Relaxed structures from a DFT study of the reaction In (adatom) + Al (top layer) → In (top layer) + Al (adatom) (an adatom's exchange into the top layer) on clean AlN(11-20)

They can include metastable forms and reference structures, such as a clean host or a free molecule. Learned potentials proposed many of the starting structures, and made any amorphous part.

A slab (Al40H16InN40, net moment 1 μB), relaxed in r2SCAN+rVV10 with the first 32 atoms held:
97
Lattice="10.7519 0 0 0 9.9456 0 0 0 22.5" pbc="T T F"
H 3.729 1.994 6
H 9.105 1.994 6
H 1.647 4.48 6
H 7.022 4.48 6
H 3.729 6.966 6
H 9.105 6.966 6
H 1.647 9.453 6
H 7.022 9.453 6
H 1.376 2.213 6.469
H 6.752 2.213 6.469
H 4 4.699 6.469
H 9.376 4.699 6.469
H 1.376 7.186 6.469
H 6.752 7.186 6.469
H 4 9.672 6.469
H 9.376 9.672 6.469
Al 0.896 0 7.3
Al 6.272 0 7.3
N 0.896 1.898 7.3
N 6.272 1.898 7.3
Al 4.48 2.486 7.3
Al 9.856 2.486 7.3
N 4.48 4.385 7.3
N 9.856 4.385 7.3
Al 0.896 4.973 7.3
Al 6.272 4.973 7.3
N 0.896 6.871 7.3
N 6.272 6.871 7.3
Al 4.48 7.459 7.3
Al 9.856 7.459 7.3
N 4.48 9.357 7.3
N 9.856 9.357 7.3
Al 8.933 0.023 8.845
Al 1.823 2.504 8.843
Al 7.19 2.508 8.844
Al 3.567 5.003 8.846
Al 8.932 4.995 8.84
Al 1.823 7.483 8.84
Al 3.565 0.016 8.856
N 3.601 1.905 8.859
N 8.974 1.911 8.86
N 1.783 4.397 8.86
N 7.153 4.398 8.86
N 3.605 6.891 8.871
N 8.966 6.883 8.858
Al 7.182 7.482 8.856
N 1.774 9.37 8.876
N 7.152 9.369 8.868
Al 0.886 0.022 10.419
Al 6.261 0.008 10.408
N 0.915 1.918 10.394
N 6.289 1.909 10.389
Al 4.494 2.503 10.39
Al 9.872 2.5 10.386
N 4.473 4.398 10.381
N 9.845 4.4 10.386
Al 0.883 4.979 10.38
Al 6.26 4.997 10.391
N 0.883 6.882 10.389
N 6.29 6.894 10.419
Al 4.492 7.476 10.44
Al 9.849 7.487 10.38
N 4.466 9.376 10.41
N 9.842 9.38 10.394
N 3.583 1.92 11.944
N 8.971 1.906 11.949
N 7.177 4.391 11.929
N 3.547 6.847 11.925
N 8.973 6.873 11.947
Al 1.829 7.472 11.896
Al 3.59 0.018 12.017
Al 8.957 0.013 11.995
Al 1.807 2.486 11.995
Al 7.194 2.509 11.968
N 1.789 4.393 11.953
Al 3.588 4.978 11.983
Al 8.939 4.982 11.974
Al 7.156 7.461 12.045
N 1.79 9.355 11.997
N 7.173 9.362 11.982
Al 6.156 0.178 13.331
Al 4.644 2.562 13.331
Al 10.002 2.599 13.312
Al 0.742 5.019 13.304
Al 6.157 5.035 13.34
Al 9.947 7.581 13.313
Al 0.793 0.109 13.461
N 0.887 1.905 13.49
N 6.333 1.948 13.488
N 4.494 4.347 13.472
N 9.847 4.38 13.48
N 9.868 9.339 13.485
N 0.898 6.841 13.557
N 6.441 6.778 13.599
N 4.488 9.566 13.561
In 4.488 7.475 13.904
Al 1.946 7.782 14.806
